Relaxed structures from a DFT study of these cases:
- a 2-atom Au cluster on α-cristobalite SiO2(101) with 4.9 F per nm²
- a single Au adatom on α-cristobalite SiO2(101) with 4.9 F per nm²
- a 3-atom Au cluster on α-cristobalite SiO2(101) with 4.9 F per nm²
- a 4-atom Au cluster on α-cristobalite SiO2(101) with 4.9 F per nm²
- a 5-atom Au cluster on α-cristobalite SiO2(101) with 4.9 F per nm²
- a 6-atom Au cluster on α-cristobalite SiO2(101) with 4.9 F per nm²

They can include metastable forms and reference structures, such as a clean host or a free molecule. Learned potentials proposed many of the starting structures, and made any amorphous part.

A slab (Au2F8H8O56Si32), relaxed in PBEsol with the first 40 atoms held:
106
Lattice="12.8567 0 0 -2.0524 12.6918 0 0 0 26.7" pbc="T T F"
H 7.08 2.814 2
H 3.353 5.987 2
H -0.375 9.16 2
H 8.755 12.333 2
H 1.73 0.184 2.474
H 10.859 3.357 2.474
H 7.132 6.53 2.474
H 3.405 9.703 2.474
O 5.86 1.102 3.332
O 2.133 4.275 3.332
O 11.262 7.448 3.332
O 7.535 10.621 3.332
Si 6.589 2.542 3.355
Si 2.862 5.715 3.355
Si -0.866 8.888 3.355
Si 8.264 12.061 3.355
Si 2.254 0.294 3.843
O 9.267 0.518 3.774
Si 11.383 3.467 3.843
O 5.539 3.691 3.774
Si 7.656 6.64 3.843
O 1.812 6.864 3.774
Si 3.929 9.813 3.843
O 10.941 10.037 3.774
O 0 2.816 3.898
O 9.129 5.989 3.898
O 5.402 9.162 3.898
O 1.675 12.335 3.898
Si 5.232 0.017 4.345
O 2.383 1.84 4.29
Si 1.505 3.19 4.345
O 11.512 5.013 4.29
Si 10.634 6.363 4.345
O 7.785 8.186 4.29
Si 6.907 9.536 4.345
O 4.058 11.359 4.29
O 7.806 2.578 4.414
O 4.078 5.75 4.414
O 0.351 8.923 4.414
O 9.48 12.096 4.414
Si 9.107 1.718 4.858
O 10.414 2.675 4.882
Si 5.379 4.891 4.858
O 6.686 5.849 4.882
Si 1.652 8.063 4.859
O 2.959 9.022 4.883
Si 10.781 11.237 4.858
O -0.767 12.193 4.882
O 5.261 0.638 5.847
O 1.542 3.813 5.843
O 10.662 6.986 5.846
O 6.934 10.161 5.844
O 8.903 1.13 6.355
O 5.178 4.302 6.355
O 1.448 7.482 6.358
O 10.574 10.656 6.356
Si 0.988 3.556 7.344
Si 6.393 9.902 7.348
Si 4.725 0.385 7.353
O 0.243 2.117 7.365
O 9.361 5.292 7.367
Si 10.12 6.724 7.351
O 5.643 8.466 7.371
O 1.937 11.633 7.39
O -0.062 4.723 7.732
Si 9.524 1.288 7.85
O 3.67 1.545 7.754
O 9.076 7.893 7.759
O 5.344 11.069 7.752
O 10.993 0.61 7.916
O 7.26 3.777 7.926
Si 5.793 4.459 7.852
O 3.539 6.954 7.917
Si 2.063 7.616 7.858
O -0.191 10.147 7.899
Si -1.67 10.813 7.853
O 9.681 2.842 8.277
O 5.956 6.014 8.278
O 2.22 9.174 8.296
O -1.5 12.365 8.287
O 5.946 0.452 8.414
Si 12.495 1.002 8.364
O 2.204 3.611 8.413
Si 8.766 4.169 8.362
O 11.335 6.771 8.418
Si 5.042 7.342 8.363
O 7.611 9.961 8.41
Si 1.312 10.502 8.352
Si 3.505 2.748 8.83
Si -0.223 5.905 8.835
Si 8.909 9.093 8.836
Si 5.189 12.269 8.83
O 8.55 0.519 8.885
O 4.81 3.695 8.882
O 1.095 6.835 8.884
O 10.21 10.046 8.881
F 12.515 1.554 9.842
F 8.794 4.717 9.844
F 5.063 7.889 9.844
F 1.37 11.1 9.846
F 3.289 2.152 10.272
F -0.436 5.253 10.254
F 8.668 8.502 10.275
F 4.963 11.677 10.272
Au 0.108 9.53 11.176
Au 11.515 7.785 12.133

A slab (Au2F8H8O56Si32), relaxed in rev-vdW-DF2 with the first 40 atoms held:
106
Lattice="12.8567 0 0 -2.0524 12.6918 0 0 0 26.7" pbc="T T F"
H 7.08 2.814 2
H 3.353 5.987 2
H -0.375 9.16 2
H 8.755 12.333 2
H 1.73 0.184 2.474
H 10.859 3.357 2.474
H 7.132 6.53 2.474
H 3.405 9.703 2.474
O 5.86 1.102 3.332
O 2.133 4.275 3.332
O 11.262 7.448 3.332
O 7.535 10.621 3.332
Si 6.589 2.542 3.355
Si 2.862 5.715 3.355
Si -0.866 8.888 3.355
Si 8.264 12.061 3.355
Si 2.254 0.294 3.843
O 9.267 0.518 3.774
Si 11.383 3.467 3.843
O 5.539 3.691 3.774
Si 7.656 6.64 3.843
O 1.812 6.864 3.774
Si 3.929 9.813 3.843
O 10.941 10.037 3.774
O 0 2.816 3.898
O 9.129 5.989 3.898
O 5.402 9.162 3.898
O 1.675 12.335 3.898
Si 5.232 0.017 4.345
O 2.383 1.84 4.29
Si 1.505 3.19 4.345
O 11.512 5.013 4.29
Si 10.634 6.363 4.345
O 7.785 8.186 4.29
Si 6.907 9.536 4.345
O 4.058 11.359 4.29
O 7.806 2.578 4.414
O 4.078 5.75 4.414
O 0.351 8.923 4.414
O 9.48 12.096 4.414
Si 9.105 1.715 4.865
O 10.416 2.674 4.892
Si 5.378 4.888 4.865
O 6.688 5.848 4.892
Si 1.65 8.06 4.865
O 2.96 9.021 4.893
Si 10.779 11.234 4.864
O -0.765 12.192 4.893
O 5.264 0.656 5.843
O 1.542 3.824 5.844
O 10.663 6.998 5.846
O 6.935 10.174 5.843
O 8.891 1.112 6.357
O 5.167 4.284 6.357
O 1.436 7.461 6.359
O 10.562 10.637 6.358
Si 4.702 0.381 7.339
O 0.232 2.099 7.333
Si 0.967 3.55 7.336
O 9.355 5.274 7.335
Si 10.099 6.72 7.343
O 5.633 8.448 7.338
Si 6.371 9.896 7.34
O 1.921 11.616 7.335
O 3.632 1.53 7.746
O -0.096 4.71 7.727
O 9.037 7.88 7.748
O 5.307 11.055 7.745
O 10.987 0.579 7.918
Si 9.515 1.262 7.856
O 7.256 3.748 7.928
Si 5.786 4.435 7.857
O 3.534 6.922 7.916
Si 2.058 7.595 7.86
O -0.195 10.111 7.898
Si -1.675 10.786 7.857
Si 12.495 0.984 8.348
O 9.685 2.823 8.275
Si 8.768 4.154 8.348
O 5.959 5.996 8.277
Si 5.042 7.327 8.348
O 2.228 9.16 8.283
Si 1.315 10.49 8.324
O -1.496 12.345 8.282
O 5.91 0.437 8.423
O 2.173 3.603 8.424
O 11.308 6.768 8.425
O 7.582 9.955 8.419
Si 3.477 2.732 8.834
Si -0.248 5.894 8.837
Si 8.881 9.078 8.837
Si 5.158 12.252 8.834
O 8.528 0.498 8.887
O 4.793 3.672 8.884
O 1.079 6.818 8.884
O 10.193 10.022 8.883
F 12.526 1.565 9.822
F 8.805 4.728 9.826
F 5.07 7.902 9.824
F 1.362 11.101 9.812
F 3.261 2.12 10.274
F -0.462 5.235 10.256
F 8.638 8.475 10.276
F 4.93 11.646 10.276
Au 0.039 9.518 11.299
Au 11.421 7.771 12.292

A slab (Au2F8H8O56Si32), relaxed in PBEsol with the first 40 atoms held:
106
Lattice="12.8567 0 0 -2.0524 12.6918 0 0 0 26.7" pbc="T T F"
H 7.08 2.814 2
H 3.353 5.987 2
H -0.375 9.16 2
H 8.755 12.333 2
H 1.73 0.184 2.474
H 10.859 3.357 2.474
H 7.132 6.53 2.474
H 3.405 9.703 2.474
O 5.86 1.102 3.332
O 2.133 4.275 3.332
O 11.262 7.448 3.332
O 7.535 10.621 3.332
Si 6.589 2.542 3.355
Si 2.862 5.715 3.355
Si -0.866 8.888 3.355
Si 8.264 12.061 3.355
Si 2.254 0.294 3.843
O 9.267 0.518 3.774
Si 11.383 3.467 3.843
O 5.539 3.691 3.774
Si 7.656 6.64 3.843
O 1.812 6.864 3.774
Si 3.929 9.813 3.843
O 10.941 10.037 3.774
O 0 2.816 3.898
O 9.129 5.989 3.898
O 5.402 9.162 3.898
O 1.675 12.335 3.898
Si 5.232 0.017 4.345
O 2.383 1.84 4.29
Si 1.505 3.19 4.345
O 11.512 5.013 4.29
Si 10.634 6.363 4.345
O 7.785 8.186 4.29
Si 6.907 9.536 4.345
O 4.058 11.359 4.29
O 7.806 2.578 4.414
O 4.078 5.75 4.414
O 0.351 8.923 4.414
O 9.48 12.096 4.414
Si 9.106 1.717 4.859
O 10.413 2.676 4.883
Si 5.38 4.891 4.861
O 6.688 5.848 4.881
Si 1.649 8.063 4.859
O 2.96 9.017 4.886
Si 10.78 11.236 4.859
O -0.768 12.193 4.882
O 5.265 0.639 5.845
O 1.541 3.817 5.843
O 10.658 6.995 5.84
O 6.953 10.18 5.836
O 8.906 1.129 6.354
O 5.184 4.313 6.361
O 1.425 7.489 6.367
O 10.58 10.647 6.356
O 5.753 8.406 7.32
Si 6.433 9.874 7.34
Si 4.741 0.353 7.352
O 0.276 2.091 7.36
Si 1.028 3.523 7.35
O 9.487 5.265 7.429
Si 10.174 6.727 7.359
O 1.965 11.594 7.358
Si 9.536 1.257 7.848
O 3.677 1.491 7.783
O -0.029 4.679 7.777
O 3.595 6.994 7.795
Si 2.115 7.632 7.83
O 9.107 7.857 7.804
Si -1.644 10.794 7.847
O 5.35 10.996 7.779
O 11.013 0.591 7.888
O 7.312 3.805 7.869
Si 5.82 4.44 7.855
O -0.172 10.119 7.892
O 9.691 2.803 8.306
O 5.955 5.984 8.327
Si 5.085 7.338 8.338
O 2.22 9.162 8.327
O -1.483 12.344 8.287
O 5.973 0.407 8.401
Si 12.511 0.979 8.354
O 2.259 3.583 8.395
Si 8.804 4.15 8.38
O 11.456 6.841 8.352
O 7.658 9.955 8.397
Si 1.323 10.507 8.364
Si -0.189 5.891 8.827
Si 5.205 12.219 8.835
O 8.577 0.457 8.871
Si 3.545 2.71 8.851
O 4.885 3.606 8.869
O 1.194 6.779 8.9
Si 8.941 9.084 8.852
O 10.256 10.017 8.891
F 12.512 1.54 9.83
F 5.082 7.984 9.776
F 1.324 11.079 9.834
F 8.787 4.682 9.865
F 3.308 2.124 10.29
F -0.495 5.357 10.274
F 8.704 8.523 10.303
F 4.979 11.655 10.287
Au 2.537 6.051 10.629
Au 4.039 5.248 12.405

A slab (Au2F8H8O56Si32), relaxed in rev-vdW-DF2 with the first 40 atoms held:
106
Lattice="12.8567 0 0 -2.0524 12.6918 0 0 0 26.7" pbc="T T F"
H 7.08 2.814 2
H 3.353 5.987 2
H -0.375 9.16 2
H 8.755 12.333 2
H 1.73 0.184 2.474
H 10.859 3.357 2.474
H 7.132 6.53 2.474
H 3.405 9.703 2.474
O 5.86 1.102 3.332
O 2.133 4.275 3.332
O 11.262 7.448 3.332
O 7.535 10.621 3.332
Si 6.589 2.542 3.355
Si 2.862 5.715 3.355
Si -0.866 8.888 3.355
Si 8.264 12.061 3.355
Si 2.254 0.294 3.843
O 9.267 0.518 3.774
Si 11.383 3.467 3.843
O 5.539 3.691 3.774
Si 7.656 6.64 3.843
O 1.812 6.864 3.774
Si 3.929 9.813 3.843
O 10.941 10.037 3.774
O 0 2.816 3.898
O 9.129 5.989 3.898
O 5.402 9.162 3.898
O 1.675 12.335 3.898
Si 5.232 0.017 4.345
O 2.383 1.84 4.29
Si 1.505 3.19 4.345
O 11.512 5.013 4.29
Si 10.634 6.363 4.345
O 7.785 8.186 4.29
Si 6.907 9.536 4.345
O 4.058 11.359 4.29
O 7.806 2.578 4.414
O 4.078 5.75 4.414
O 0.351 8.923 4.414
O 9.48 12.096 4.414
Si 9.105 1.714 4.865
O 10.415 2.675 4.893
Si 5.378 4.888 4.867
O 6.689 5.847 4.891
Si 1.647 8.06 4.866
O 2.961 9.016 4.895
Si 10.779 11.233 4.865
O -0.766 12.193 4.892
O 5.266 0.65 5.845
O 1.542 3.83 5.842
O 10.66 7.008 5.839
O 6.954 10.192 5.835
O 8.895 1.11 6.357
O 5.17 4.293 6.362
O 1.415 7.467 6.368
O 10.57 10.628 6.358
Si 4.72 0.349 7.344
O 0.266 2.077 7.326
Si 1.007 3.521 7.342
O 5.739 8.394 7.284
Si 6.412 9.872 7.331
O 1.955 11.578 7.327
O 9.467 5.251 7.388
Si 10.149 6.723 7.351
O 3.642 1.48 7.772
O -0.063 4.67 7.77
O 3.589 6.957 7.806
Si 2.107 7.603 7.835
O 9.071 7.848 7.793
O 5.316 10.988 7.768
O 11.009 0.562 7.889
Si 9.531 1.235 7.852
O 7.304 3.768 7.87
Si 5.813 4.415 7.857
O -0.175 10.088 7.894
Si -1.648 10.77 7.851
Si 12.514 0.965 8.337
O 9.698 2.788 8.301
O 5.963 5.967 8.317
Si 5.088 7.324 8.318
O 2.229 9.143 8.319
Si 1.327 10.488 8.348
O -1.476 12.327 8.281
O 5.943 0.402 8.411
O 2.229 3.578 8.404
Si 8.803 4.135 8.36
O 11.419 6.83 8.367
O 7.628 9.95 8.406
Si -0.213 5.883 8.829
Si 5.179 12.208 8.838
O 8.559 0.441 8.874
Si 3.517 2.696 8.851
O 4.863 3.59 8.871
O 1.175 6.761 8.906
Si 8.913 9.072 8.854
O 10.238 9.999 8.893
F 12.526 1.551 9.809
F 8.795 4.694 9.842
F 5.099 7.991 9.752
F 1.337 11.083 9.815
F 3.279 2.097 10.29
F -0.505 5.33 10.277
F 8.678 8.496 10.305
F 4.953 11.627 10.288
Au 2.592 6.014 10.724
Au 4.223 5.209 12.428

A slab (Au3F8H8O56Si32, net moment 1 μB), relaxed in r2SCAN+rVV10 with the first 40 atoms held:
107
Lattice="12.8567 0 0 -2.0524 12.6918 0 0 0 26.7" pbc="T T F"
H 7.08 2.814 2
H 3.353 5.987 2
H -0.375 9.16 2
H 8.755 12.333 2
H 1.73 0.184 2.474
H 10.859 3.357 2.474
H 7.132 6.53 2.474
H 3.405 9.703 2.474
O 5.86 1.102 3.332
O 2.133 4.275 3.332
O 11.262 7.448 3.332
O 7.535 10.621 3.332
Si 6.589 2.542 3.355
Si 2.862 5.715 3.355
Si -0.866 8.888 3.355
Si 8.264 12.061 3.355
Si 2.254 0.294 3.843
O 9.267 0.518 3.774
Si 11.383 3.467 3.843
O 5.539 3.691 3.774
Si 7.656 6.64 3.843
O 1.812 6.864 3.774
Si 3.929 9.813 3.843
O 10.941 10.037 3.774
O 0 2.816 3.898
O 9.129 5.989 3.898
O 5.402 9.162 3.898
O 1.675 12.335 3.898
Si 5.232 0.017 4.345
O 2.383 1.84 4.29
Si 1.505 3.19 4.345
O 11.512 5.013 4.29
Si 10.634 6.363 4.345
O 7.785 8.186 4.29
Si 6.907 9.536 4.345
O 4.058 11.359 4.29
O 7.806 2.578 4.414
O 4.078 5.75 4.414
O 0.351 8.923 4.414
O 9.48 12.096 4.414
Si 9.104 1.718 4.847
Si 5.376 4.891 4.846
Si 1.649 8.066 4.844
Si 10.78 11.239 4.845
O 10.408 2.674 4.867
O 6.68 5.846 4.867
O 2.954 9.02 4.867
O -0.774 12.195 4.865
O 5.266 0.641 5.836
O 1.518 3.82 5.837
O 10.654 7 5.829
O 6.94 10.164 5.834
O 8.908 1.12 6.333
O 5.175 4.293 6.33
O 1.448 7.471 6.33
O 10.591 10.646 6.328
Si 4.728 0.348 7.329
O 0.276 2.064 7.311
Si 0.991 3.512 7.332
O 9.398 5.241 7.296
Si 10.106 6.693 7.313
O 5.664 8.43 7.306
Si 6.395 9.871 7.324
O 1.952 11.596 7.322
O 5.344 11.018 7.747
Si 9.529 1.257 7.822
O 3.674 1.492 7.751
Si 5.797 4.432 7.817
O -0.071 4.638 7.798
Si 2.077 7.606 7.813
O 9.034 7.811 7.753
Si -1.653 10.77 7.821
O 11.001 0.603 7.881
O 7.269 3.772 7.869
O 3.548 6.947 7.86
O -0.174 10.127 7.875
O 5.943 5.983 8.242
Si 12.508 0.967 8.316
O 9.666 2.807 8.252
Si 8.776 4.144 8.297
Si 5.051 7.319 8.298
O 2.215 9.151 8.258
Si 1.328 10.491 8.317
O -1.52 12.318 8.267
O 5.949 0.398 8.382
O 2.22 3.563 8.376
O 11.342 6.738 8.35
O 7.607 9.904 8.387
O 8.557 0.47 8.836
Si 3.518 2.71 8.8
O 4.824 3.647 8.83
Si -0.219 5.898 8.794
O 1.11 6.799 8.815
Si 8.901 9.037 8.801
O 10.22 9.945 8.781
Si 5.193 12.231 8.802
F 12.543 1.59 9.761
F 8.806 4.731 9.755
F 5.073 7.892 9.761
F 1.375 11.079 9.777
F 3.303 2.139 10.243
F 8.69 8.462 10.242
F 4.984 11.657 10.245
F -0.446 5.408 10.277
Au -0.69 8.109 11.242
Au 9.414 11.736 11.46
Au -1.239 10.532 11.605

A slab (Au3F8H8O56Si32, net moment 1 μB), relaxed in r2SCAN+rVV10 with the first 40 atoms held:
107
Lattice="12.8567 0 0 -2.0524 12.6918 0 0 0 26.7" pbc="T T F"
H 7.08 2.814 2
H 3.353 5.987 2
H -0.375 9.16 2
H 8.755 12.333 2
H 1.73 0.184 2.474
H 10.859 3.357 2.474
H 7.132 6.53 2.474
H 3.405 9.703 2.474
O 5.86 1.102 3.332
O 2.133 4.275 3.332
O 11.262 7.448 3.332
O 7.535 10.621 3.332
Si 6.589 2.542 3.355
Si 2.862 5.715 3.355
Si -0.866 8.888 3.355
Si 8.264 12.061 3.355
Si 2.254 0.294 3.843
O 9.267 0.518 3.774
Si 11.383 3.467 3.843
O 5.539 3.691 3.774
Si 7.656 6.64 3.843
O 1.812 6.864 3.774
Si 3.929 9.813 3.843
O 10.941 10.037 3.774
O 0 2.816 3.898
O 9.129 5.989 3.898
O 5.402 9.162 3.898
O 1.675 12.335 3.898
Si 5.232 0.017 4.345
O 2.383 1.84 4.29
Si 1.505 3.19 4.345
O 11.512 5.013 4.29
Si 10.634 6.363 4.345
O 7.785 8.186 4.29
Si 6.907 9.536 4.345
O 4.058 11.359 4.29
O 7.806 2.578 4.414
O 4.078 5.75 4.414
O 0.351 8.923 4.414
O 9.48 12.096 4.414
Si 9.103 1.719 4.846
Si 5.38 4.893 4.846
Si 1.649 8.065 4.846
Si 10.778 11.237 4.845
O 10.409 2.671 4.866
O 6.68 5.851 4.864
O 2.953 9.02 4.866
O -0.774 12.192 4.866
O 5.262 0.642 5.836
O 1.534 3.808 5.841
O 10.663 6.998 5.831
O 6.927 10.166 5.834
O 8.892 1.127 6.33
O 5.205 4.299 6.334
O 1.442 7.47 6.33
O 10.57 10.642 6.328
Si 4.689 0.362 7.315
O 0.188 2.1 7.292
Si 0.937 3.531 7.314
O 9.338 5.272 7.268
Si 10.081 6.709 7.308
O 5.594 8.471 7.309
Si 6.354 9.897 7.318
O 1.884 11.624 7.304
O 3.64 1.527 7.71
O -0.094 4.7 7.715
O 9.038 7.87 7.716
O 5.314 11.061 7.722
Si 9.488 1.277 7.826
Si 5.782 4.477 7.838
Si 2.034 7.621 7.828
Si -1.694 10.792 7.825
O 10.953 0.603 7.906
O 3.502 6.96 7.914
O -0.223 10.134 7.908
O 7.243 3.812 7.974
O 9.645 2.831 8.236
O 5.918 6.033 8.234
O 2.177 9.176 8.245
O -1.548 12.348 8.238
Si 12.462 0.987 8.302
Si 8.773 4.18 8.317
Si 5.011 7.357 8.316
Si 1.288 10.512 8.308
O 5.881 0.398 8.401
O 2.124 3.535 8.412
O 11.283 6.738 8.386
O 7.564 9.918 8.386
O 8.502 0.497 8.827
Si 3.471 2.736 8.758
O 4.731 3.721 8.798
Si -0.262 5.899 8.788
O 1.035 6.849 8.826
Si 8.872 9.068 8.788
O 10.17 10.019 8.827
Si 5.148 12.25 8.806
F 8.942 4.815 9.745
F 12.522 1.571 9.761
F 5.054 7.934 9.776
F 1.34 11.1 9.766
F 3.33 2.118 10.215
F -0.456 5.295 10.22
F 8.674 8.472 10.222
F 4.941 11.631 10.229
Au 5.694 2.066 11.209
Au 8.188 2.19 11.689
Au 6.63 4.43 11.841

A slab (Au3F8H8O56Si32, net moment 1 μB), relaxed in r2SCAN+rVV10 with the first 40 atoms held:
107
Lattice="12.8567 0 0 -2.0524 12.6918 0 0 0 26.7" pbc="T T F"
H 7.08 2.814 2
H 3.353 5.987 2
H -0.375 9.16 2
H 8.755 12.333 2
H 1.73 0.184 2.474
H 10.859 3.357 2.474
H 7.132 6.53 2.474
H 3.405 9.703 2.474
O 5.86 1.102 3.332
O 2.133 4.275 3.332
O 11.262 7.448 3.332
O 7.535 10.621 3.332
Si 6.589 2.542 3.355
Si 2.862 5.715 3.355
Si -0.866 8.888 3.355
Si 8.264 12.061 3.355
Si 2.254 0.294 3.843
O 9.267 0.518 3.774
Si 11.383 3.467 3.843
O 5.539 3.691 3.774
Si 7.656 6.64 3.843
O 1.812 6.864 3.774
Si 3.929 9.813 3.843
O 10.941 10.037 3.774
O 0 2.816 3.898
O 9.129 5.989 3.898
O 5.402 9.162 3.898
O 1.675 12.335 3.898
Si 5.232 0.017 4.345
O 2.383 1.84 4.29
Si 1.505 3.19 4.345
O 11.512 5.013 4.29
Si 10.634 6.363 4.345
O 7.785 8.186 4.29
Si 6.907 9.536 4.345
O 4.058 11.359 4.29
O 7.806 2.578 4.414
O 4.078 5.75 4.414
O 0.351 8.923 4.414
O 9.48 12.096 4.414
Si 9.103 1.718 4.846
Si 5.377 4.892 4.846
Si 1.649 8.064 4.847
Si 10.778 11.237 4.846
O 10.407 2.674 4.867
O 6.682 5.847 4.866
O 2.953 9.019 4.866
O -0.775 12.192 4.866
O 5.26 0.647 5.832
O 1.528 3.822 5.831
O 10.674 7.006 5.827
O 6.931 10.159 5.836
O 8.898 1.127 6.332
O 5.184 4.303 6.334
O 1.449 7.47 6.332
O 10.575 10.643 6.331
Si 4.701 0.371 7.321
O 0.227 2.11 7.315
Si 0.971 3.546 7.319
O 9.376 5.287 7.281
Si 10.113 6.729 7.311
O 5.634 8.461 7.341
Si 6.376 9.896 7.329
O 1.914 11.624 7.315
O 3.646 1.522 7.722
O -0.077 4.703 7.727
O 9.059 7.875 7.725
O 5.341 11.064 7.734
Si 9.507 1.271 7.824
Si 5.773 4.453 7.833
Si 2.055 7.622 7.825
Si -1.671 10.796 7.821
O 10.978 0.614 7.891
O 7.259 3.809 7.898
O 3.524 6.961 7.9
O -0.201 10.136 7.889
O 9.661 2.833 8.229
O 2.198 9.176 8.24
O -1.529 12.35 8.237
Si 12.486 0.992 8.308
Si 8.777 4.167 8.262
O 5.923 6.005 8.253
Si 5.029 7.341 8.329
Si 1.307 10.511 8.309
O 5.914 0.414 8.383
O 2.183 3.586 8.379
O 11.314 6.754 8.386
O 7.598 9.935 8.384
O 8.523 0.512 8.842
Si 3.48 2.723 8.792
O 4.782 3.662 8.816
Si -0.234 5.905 8.794
O 1.064 6.85 8.833
Si 8.898 9.08 8.792
O 10.203 10.018 8.833
Si 5.165 12.263 8.808
F 8.883 4.784 9.734
F 12.521 1.56 9.773
F 5.064 7.904 9.795
F 1.341 11.079 9.774
F 3.229 2.115 10.213
F -0.45 5.314 10.228
F 8.692 8.477 10.223
F 4.959 11.642 10.231
Au 7.137 3.969 11.203
Au 6.038 1.72 11.818
Au 4.841 4.109 12.351

A slab (Au3F8H8O56Si32, net moment 1 μB), relaxed in r2SCAN+rVV10 with the first 40 atoms held:
107
Lattice="12.8567 0 0 -2.0524 12.6918 0 0 0 26.7" pbc="T T F"
H 7.08 2.814 2
H 3.353 5.987 2
H -0.375 9.16 2
H 8.755 12.333 2
H 1.73 0.184 2.474
H 10.859 3.357 2.474
H 7.132 6.53 2.474
H 3.405 9.703 2.474
O 5.86 1.102 3.332
O 2.133 4.275 3.332
O 11.262 7.448 3.332
O 7.535 10.621 3.332
Si 6.589 2.542 3.355
Si 2.862 5.715 3.355
Si -0.866 8.888 3.355
Si 8.264 12.061 3.355
Si 2.254 0.294 3.843
O 9.267 0.518 3.774
Si 11.383 3.467 3.843
O 5.539 3.691 3.774
Si 7.656 6.64 3.843
O 1.812 6.864 3.774
Si 3.929 9.813 3.843
O 10.941 10.037 3.774
O 0 2.816 3.898
O 9.129 5.989 3.898
O 5.402 9.162 3.898
O 1.675 12.335 3.898
Si 5.232 0.017 4.345
O 2.383 1.84 4.29
Si 1.505 3.19 4.345
O 11.512 5.013 4.29
Si 10.634 6.363 4.345
O 7.785 8.186 4.29
Si 6.907 9.536 4.345
O 4.058 11.359 4.29
O 7.806 2.578 4.414
O 4.078 5.75 4.414
O 0.351 8.923 4.414
O 9.48 12.096 4.414
Si 9.105 1.718 4.846
Si 5.376 4.892 4.846
Si 1.649 8.064 4.846
Si 10.777 11.238 4.847
O 10.406 2.676 4.865
O 6.68 5.846 4.866
O 2.953 9.019 4.867
O -0.773 12.189 4.867
O 5.258 0.639 5.837
O 1.542 3.837 5.825
O 10.685 6.995 5.829
O 6.93 10.166 5.834
O 8.91 1.123 6.33
O 5.171 4.301 6.332
O 1.439 7.472 6.331
O 10.572 10.651 6.34
Si 4.699 0.381 7.329
O 0.234 2.112 7.263
Si 0.969 3.55 7.306
O 9.306 5.335 7.301
Si 10.104 6.74 7.309
O 5.593 8.481 7.315
Si 6.356 9.906 7.319
O 1.892 11.641 7.337
O 3.66 1.551 7.723
O -0.082 4.705 7.716
O 9.095 7.941 7.679
O 5.337 11.083 7.731
Si 9.51 1.309 7.823
Si 5.761 4.469 7.827
Si 2.035 7.625 7.827
Si -1.674 10.83 7.825
O 10.985 0.664 7.906
O 7.23 3.806 7.918
O 3.504 6.964 7.906
O -0.219 10.148 7.92
O 9.655 2.881 8.177
O 5.916 6.028 8.225
O 2.18 9.18 8.239
O -1.525 12.381 8.233
Si 12.496 1.034 8.31
Si 8.743 4.195 8.286
Si 5.012 7.355 8.31
Si 1.297 10.52 8.327
O 5.905 0.422 8.397
O 2.169 3.586 8.384
O 11.296 6.744 8.395
O 7.566 9.917 8.387
O 8.51 0.553 8.825
Si 3.48 2.746 8.795
O 4.769 3.709 8.838
Si -0.248 5.897 8.793
O 1.044 6.854 8.833
Si 8.88 9.088 8.789
Si 5.173 12.283 8.805
O 10.18 10.067 8.861
F -0.241 1.683 9.735
F 8.815 4.774 9.76
F 5.062 7.917 9.777
F 1.342 11.074 9.796
F 3.279 2.147 10.227
F -0.455 5.298 10.225
F 8.707 8.415 10.193
F 4.978 11.682 10.237
Au 9.331 11.519 10.699
Au 9.467 2.746 11.457
Au 10.168 0.445 12.164

A slab (Au3F8H8O56Si32, net moment 1 μB), relaxed in r2SCAN+rVV10 with the first 40 atoms held:
107
Lattice="12.8567 0 0 -2.0524 12.6918 0 0 0 26.7" pbc="T T F"
H 7.08 2.814 2
H 3.353 5.987 2
H -0.375 9.16 2
H 8.755 12.333 2
H 1.73 0.184 2.474
H 10.859 3.357 2.474
H 7.132 6.53 2.474
H 3.405 9.703 2.474
O 5.86 1.102 3.332
O 2.133 4.275 3.332
O 11.262 7.448 3.332
O 7.535 10.621 3.332
Si 6.589 2.542 3.355
Si 2.862 5.715 3.355
Si -0.866 8.888 3.355
Si 8.264 12.061 3.355
Si 2.254 0.294 3.843
O 9.267 0.518 3.774
Si 11.383 3.467 3.843
O 5.539 3.691 3.774
Si 7.656 6.64 3.843
O 1.812 6.864 3.774
Si 3.929 9.813 3.843
O 10.941 10.037 3.774
O 0 2.816 3.898
O 9.129 5.989 3.898
O 5.402 9.162 3.898
O 1.675 12.335 3.898
Si 5.232 0.017 4.345
O 2.383 1.84 4.29
Si 1.505 3.19 4.345
O 11.512 5.013 4.29
Si 10.634 6.363 4.345
O 7.785 8.186 4.29
Si 6.907 9.536 4.345
O 4.058 11.359 4.29
O 7.806 2.578 4.414
O 4.078 5.75 4.414
O 0.351 8.923 4.414
O 9.48 12.096 4.414
Si 9.103 1.719 4.846
Si 5.376 4.891 4.846
Si 1.65 8.064 4.848
Si 10.777 11.238 4.844
O 10.408 2.673 4.866
O 6.68 5.847 4.866
O 2.954 9.019 4.865
O -0.774 12.19 4.869
O 5.272 0.663 5.825
O 1.531 3.82 5.832
O 10.672 6.991 5.833
O 6.936 10.173 5.83
O 8.904 1.122 6.331
O 5.175 4.297 6.331
O 1.451 7.476 6.334
O 10.569 10.645 6.337
Si 4.717 0.365 7.311
O 0.236 2.112 7.319
Si 0.98 3.549 7.325
O 9.383 5.285 7.334
Si 10.136 6.713 7.327
O 5.695 8.448 7.347
Si 6.398 9.899 7.324
O 1.952 11.607 7.268
O 3.657 1.506 7.732
O -0.068 4.7 7.739
O 9.087 7.879 7.725
O 5.348 11.043 7.749
Si 9.513 1.277 7.822
Si 5.79 4.438 7.82
Si 2.075 7.619 7.822
O -0.166 10.159 7.849
Si -1.632 10.815 7.803
O 10.983 0.612 7.889
O 7.265 3.785 7.875
O 3.554 6.975 7.863
O 9.665 2.83 8.235
O 5.938 5.99 8.247
O 2.215 9.172 8.244
O -1.525 12.359 8.237
Si 12.486 1.002 8.313
Si 8.768 4.162 8.312
Si 5.054 7.331 8.318
Si 1.345 10.519 8.295
O 5.927 0.409 8.376
O 2.202 3.576 8.377
O 11.349 6.77 8.386
O 7.644 9.968 8.356
O 8.531 0.506 8.837
Si 3.501 2.717 8.793
O 4.81 3.653 8.826
Si -0.212 5.905 8.812
O 1.115 6.809 8.822
Si 8.905 9.075 8.781
O 10.245 10.008 8.841
Si 5.175 12.256 8.805
F 1.41 11.164 9.724
F 12.521 1.561 9.778
F 8.789 4.721 9.78
F 5.077 7.888 9.786
F 3.29 2.135 10.229
F -0.436 5.297 10.235
F 8.691 8.51 10.224
F 4.966 11.674 10.242
Au -1.416 9.93 10.841
Au 0.557 8.386 11.673
Au -0.277 10.56 13.018
